Relaxed structures: Ag3Sn with Zn on 6 of 18 Ag sites and Al on 3 of 6 Sn sites

The cell and atoms relaxed within their starting symmetry. The learned potential PET-MAD chose the sites of any additives.

The crystal (Ag12Al3Sn3Zn6), relaxed in r2SCAN:
24
Lattice="6.8561 -0.0908 0.1218 3.0609 6.7805 0.114 0.6913 1.6213 8.8674" pbc="T T T"
Ag 4.371 4.894 0.388
Ag 2.047 3.183 0.663
Al 6.171 2.747 1.105
Zn 4.06 0.933 1.344
Ag 1.257 0.65 1.782
Al 9.018 5.521 2.17
Ag 6.285 5.213 2.558
Ag 4.033 3.393 2.741
Zn 8.032 3.174 3.348
Ag 5.971 1.341 3.519
Sn 3.03 0.974 4.094
Zn 3.956 5.832 4.062
Ag 8.104 5.571 4.77
Al 5.896 3.906 5.016
Ag 3.188 3.625 5.448
Zn 7.692 2.021 5.743
Ag 5.117 1.486 6.27
Zn 6.156 6.278 6.656
Sn 3.242 6.256 6.876
Ag 7.819 4.293 7.352
Ag 5.063 4.006 7.795
Sn 2.85 2.174 7.924
Ag 6.827 1.847 8.647
Zn 7.851 6.764 8.862
